Relaxed surfaces of La2Ba3Bi3 (P63/mcm)

Miller indices refer to the conventional cell with roughly a = 10.0 Å, c = 7.1 Å. A slab's termination, or an adsorbate's site, needn't be the most stable one. Unless it was free, the lattice is the bulk crystal's, which may come from another functional.

A (10-10) slab (24 Ba, 24 Bi and 16 La atoms), relaxed in r2SCAN+rVV10 with the first 24 atoms held:
64
Lattice="10.0795 0 0 0 14.2878 0 0 0 31.0607" pbc="T T F"
Bi 3.06 1.786 13.201
Bi 7.028 5.358 13.185
Bi 3.06 8.93 13.201
Bi 7.028 12.502 13.185
La 0 3.634 13.719
La 0 7.082 13.719
La 0 10.778 13.719
La 0 14.226 13.719
Ba 6.325 1.786 14.403
Ba 3.771 5.358 14.432
Ba 6.325 8.93 14.403
Ba 3.771 12.502 14.432
Ba 2.47 1.786 16.629
Bi 8.998 1.786 16.629
Bi 1.063 5.358 16.629
Ba 7.577 5.358 16.629
Ba 2.47 8.93 16.629
Bi 8.998 8.93 16.629
Bi 1.063 12.502 16.629
Ba 7.577 12.502 16.629
Ba 3.771 5.358 18.826
Ba 3.771 12.502 18.826
Ba 6.325 1.786 18.855
Ba 6.325 8.93 18.855
Ba 7.1 1.786 7.618
Ba 2.882 5.358 7.61
Ba 7.1 8.93 7.618
Ba 2.882 12.502 7.61
Bi 3.795 1.786 8.178
Bi 6.197 5.358 8.178
Bi 3.795 8.93 8.178
Bi 6.197 12.502 8.178
Ba 8.829 5.358 10.147
Ba 8.829 12.502 10.147
Ba 1.204 1.786 10.199
Ba 1.204 8.93 10.199
La 5.006 3.589 10.815
La 5.006 7.126 10.815
La 5.006 10.733 10.815
La 5.006 14.27 10.815
Bi 8.009 1.786 11.18
Bi 2.016 5.358 11.219
Bi 8.009 8.93 11.18
Bi 2.016 12.502 11.219
La 0.004 3.631 19.605
La 0.004 7.085 19.605
La 0.004 10.775 19.605
La 0.004 14.229 19.605
Bi 3.018 1.786 20.042
Bi 7.069 5.358 20.035
Bi 3.018 8.93 20.042
Bi 7.069 12.502 20.035
Bi 8.155 1.786 22.115
Bi 8.155 8.93 22.115
La 5.014 3.654 22.227
Bi 1.923 5.358 22.154
La 5.014 7.062 22.227
La 5.014 10.798 22.227
Bi 1.923 12.502 22.154
La 5.014 14.206 22.227
Ba 1.443 1.786 23.194
Ba 8.632 5.358 23.207
Ba 1.443 8.93 23.194
Ba 8.632 12.502 23.207

A (10-10) slab (24 Ba, 24 Bi and 16 La atoms), relaxed in r2SCAN+rVV10:
64
Lattice="10.0795 0 0 0 14.2878 0 0 0 31.4166" pbc="T T F"
Bi 2.696 1.786 7.908
Bi 7.34 5.358 7.873
Bi 2.696 8.93 7.908
Bi 7.34 12.502 7.873
Ba 6.266 1.786 8.581
Ba 3.766 5.358 8.593
Ba 6.266 8.93 8.581
Ba 3.766 12.502 8.593
La 10.073 3.608 8.7
La 10.073 7.108 8.7
La 10.073 10.752 8.7
La 10.073 14.252 8.7
Bi 8.94 1.786 11.341
Bi 8.94 8.93 11.341
Ba 2.572 1.786 11.372
Bi 1.146 5.358 11.364
Ba 7.488 5.358 11.358
Ba 2.572 8.93 11.372
Bi 1.146 12.502 11.364
Ba 7.488 12.502 11.358
Ba 3.797 5.358 13.532
Ba 3.797 12.502 13.532
Ba 6.32 1.786 13.559
Ba 6.32 8.93 13.559
La 0.002 3.624 14.231
La 0.002 7.091 14.231
La 0.002 10.768 14.231
La 0.002 14.235 14.231
Bi 3.076 1.786 14.8
Bi 7.035 5.358 14.81
Bi 3.076 8.93 14.8
Bi 7.035 12.502 14.81
Bi 8.116 1.786 16.617
Bi 1.996 5.358 16.606
Bi 8.116 8.93 16.617
Bi 1.996 12.502 16.606
La 5.042 3.624 17.185
La 5.042 7.091 17.185
La 5.042 10.768 17.185
La 5.042 14.235 17.185
Ba 1.281 1.786 17.857
Ba 8.837 5.358 17.885
Ba 1.281 8.93 17.857
Ba 8.837 12.502 17.885
Ba 7.611 1.786 20.045
Ba 7.611 8.93 20.045
Bi 3.901 1.786 20.076
Ba 2.448 5.358 20.058
Bi 6.185 5.358 20.053
Bi 3.901 8.93 20.076
Ba 2.448 12.502 20.058
Bi 6.185 12.502 20.053
La 5.033 3.608 22.716
La 5.033 7.108 22.716
La 5.033 10.752 22.716
La 5.033 14.252 22.716
Ba 1.226 1.786 22.836
Ba 8.806 5.358 22.823
Ba 1.226 8.93 22.836
Ba 8.806 12.502 22.823
Bi 7.735 1.786 23.509
Bi 2.3 5.358 23.544
Bi 7.735 8.93 23.509
Bi 2.3 12.502 23.544

A (0001) slab (12 Ba, 12 Bi and 8 La atoms, net moment 0.6 μB), relaxed in r2SCAN+rVV10 with the first 14 atoms held:
32
Lattice="10.0795 0 0 -5.0397 8.7291 0 0 0 30.0878" pbc="T T F"
Bi 3.959 0 13.196
Ba 7.509 0 13.196
Ba 1.285 2.226 13.196
Bi -1.979 3.428 13.196
Bi 3.06 5.301 13.196
Ba -3.755 6.503 13.196
La 5.04 2.91 15.044
La 0 5.819 15.044
Ba 2.537 0 16.768
Bi 6.103 0 16.768
Ba -1.269 2.197 16.768
Bi 1.988 3.444 16.768
Bi -3.051 5.285 16.768
Ba 3.771 6.532 16.768
La 5.04 2.91 8.217
Bi 6.161 0.215 9.615
Bi 2.145 3.286 9.615
Bi 6.813 5.228 9.615
Ba -1.192 2.43 9.671
Ba 3.532 6.482 9.671
Ba -2.34 8.547 9.671
La 0 5.819 11.535
La 5.04 2.91 11.56
La 5.04 2.91 18.418
La 0 5.819 18.419
Ba 7.379 0.195 20.309
Ba 1.519 2.241 20.309
Ba 6.221 6.293 20.309
Bi -1.757 3.509 20.375
Bi 2.879 5.453 20.375
Bi -1.122 8.496 20.375
La 0 5.819 21.791

A (11-20) slab (36 Ba, 36 Bi and 24 La atoms), relaxed in r2SCAN+rVV10 with the first 38 atoms held:
96
Lattice="14.2878 0 0 0 17.4581 0 0 0 30.6973" pbc="T T F"
Bi 5.358 0 12.718
Bi 12.502 0 12.718
Ba 1.786 6.503 12.94
Ba 8.93 6.503 12.94
Ba 1.786 10.955 12.94
Ba 8.93 10.955 12.94
Bi 5.358 5.285 13.643
Bi 12.502 5.285 13.643
Bi 5.358 12.173 13.643
Bi 12.502 12.173 13.643
Ba 1.786 0 14.124
Ba 8.93 0 14.124
Ba 5.358 8.729 14.192
Ba 12.502 8.729 14.192
Bi 1.786 3.428 14.715
Bi 8.93 3.428 14.715
Bi 1.786 14.03 14.715
Bi 8.93 14.03 14.715
Ba 5.358 2.197 15.426
Ba 12.502 2.197 15.426
Ba 5.358 15.261 15.426
Ba 12.502 15.261 15.426
Bi 1.786 8.729 15.613
Bi 8.93 8.729 15.613
La 3.634 5.819 16.694
La 7.082 5.819 16.694
La 10.778 5.819 16.694
La 14.226 5.819 16.694
La 3.634 11.639 16.694
La 7.082 11.639 16.694
La 10.778 11.639 16.694
La 14.226 11.639 16.694
Bi 5.358 8.729 17.758
Bi 12.502 8.729 17.758
Ba 1.786 2.226 17.979
Ba 8.93 2.226 17.979
Ba 1.786 15.232 17.979
Ba 8.93 15.232 17.979
Ba 1.786 2.709 7.844
Ba 8.93 2.709 7.844
Ba 1.786 14.749 7.844
Ba 8.93 14.749 7.844
Bi 5.358 3.276 8.776
Bi 12.502 3.276 8.776
Bi 5.358 14.182 8.776
Bi 12.502 14.182 8.776
Ba 1.786 8.729 8.993
Ba 8.93 8.729 8.993
Ba 5.358 0 9.092
Ba 12.502 0 9.092
Bi 1.786 5.325 9.883
Bi 8.93 5.325 9.883
Bi 1.786 12.133 9.883
Bi 8.93 12.133 9.883
Ba 5.358 6.419 10.138
Ba 12.502 6.419 10.138
Ba 5.358 11.039 10.138
Ba 12.502 11.039 10.138
Bi 1.786 0 10.29
Bi 8.93 0 10.29
La 3.61 2.886 11.646
La 7.106 2.886 11.646
La 10.754 2.886 11.646
La 14.25 2.886 11.646
La 3.61 14.572 11.646
La 7.106 14.572 11.646
La 10.754 14.572 11.646
La 14.25 14.572 11.646
Bi 5.358 3.445 18.647
Bi 12.502 3.445 18.647
Bi 5.358 14.013 18.647
Bi 12.502 14.013 18.647
Ba 5.358 0 19.019
Ba 12.502 0 19.019
Ba 1.786 8.729 19.215
Ba 8.93 8.729 19.215
Bi 1.786 5.284 19.892
Bi 8.93 5.284 19.892
Bi 1.786 12.174 19.892
Bi 8.93 12.174 19.892
Bi 1.786 0 20.572
Bi 8.93 0 20.572
Ba 5.358 6.386 20.665
Ba 12.502 6.386 20.665
Ba 5.358 11.072 20.665
Ba 12.502 11.072 20.665
La 3.649 2.603 21.519
La 7.067 2.603 21.519
La 10.793 2.603 21.519
La 14.211 2.603 21.519
La 3.649 14.855 21.519
La 7.067 14.855 21.519
La 10.793 14.855 21.519
La 14.211 14.855 21.519
Bi 5.358 0 22.639
Bi 12.502 0 22.639

A (10-11) slab (24 Ba, 24 Bi and 16 La atoms), relaxed in r2SCAN+rVV10 with the first 28 atoms held:
64
Lattice="10.0795 0 0 0 22.5594 0 0 0 26.8198" pbc="T T F"
Bi 1.988 0.728 11.436
Bi 7.028 12.008 11.436
La 5.04 9.078 11.606
La 0 20.357 11.606
Bi 3.959 5.656 12.019
Ba 7.509 5.656 12.019
Ba 2.47 16.935 12.019
Bi 8.998 16.935 12.019
La 5.04 2.234 12.432
La 0 13.513 12.432
Bi 1.988 10.583 12.602
Bi 7.028 21.863 12.602
Ba 1.285 3.933 13.428
Ba 8.811 9.618 13.391
Ba 6.325 15.213 13.428
Ba 3.771 20.898 13.391
Bi 8.1 3.003 14.19
Bi 3.06 14.282 14.19
La 5.04 11.262 14.274
La 0 22.541 14.274
Ba 2.537 7.918 14.783
Bi 6.103 7.918 14.783
Bi 1.063 19.198 14.783
Ba 7.577 19.198 14.783
La 5.04 4.574 15.292
La 0 15.854 15.292
Bi 3.06 1.554 15.376
Bi 8.1 12.833 15.376
Ba 6.424 10.637 7.879
Ba 1.384 21.917 7.879
Bi 3.337 9.464 8.73
Bi 8.377 20.744 8.73
Ba 2.504 3.392 9.078
La 5.127 6.477 9.088
Ba 7.544 14.672 9.078
La 0.087 17.757 9.088
Bi 5.93 3.133 9.289
Bi 0.89 14.413 9.289
La 0.24 11.155 9.715
La 5.28 22.434 9.715
Bi 7.941 8.287 9.823
Bi 2.901 19.566 9.823
Ba 8.825 1.666 10.435
Ba 1.185 7.292 10.394
Ba 3.786 12.946 10.435
Ba 6.224 18.572 10.394
Ba 6.266 0.617 16.291
Ba 1.226 11.896 16.291
Ba 8.893 6.368 16.434
Ba 3.854 17.648 16.434
Bi 2.094 5.248 16.989
Bi 7.134 16.527 16.989
La 9.706 2.505 17.139
La 4.666 13.785 17.139
Bi 4.12 10.515 17.458
Bi 9.16 21.795 17.458
La 4.908 7.107 17.748
Ba 7.531 10.202 17.697
La 9.948 18.387 17.748
Ba 2.492 21.482 17.697
Bi 6.775 4.133 18.113
Bi 1.735 15.412 18.113
Ba 3.655 2.924 18.943
Ba 8.695 14.204 18.943
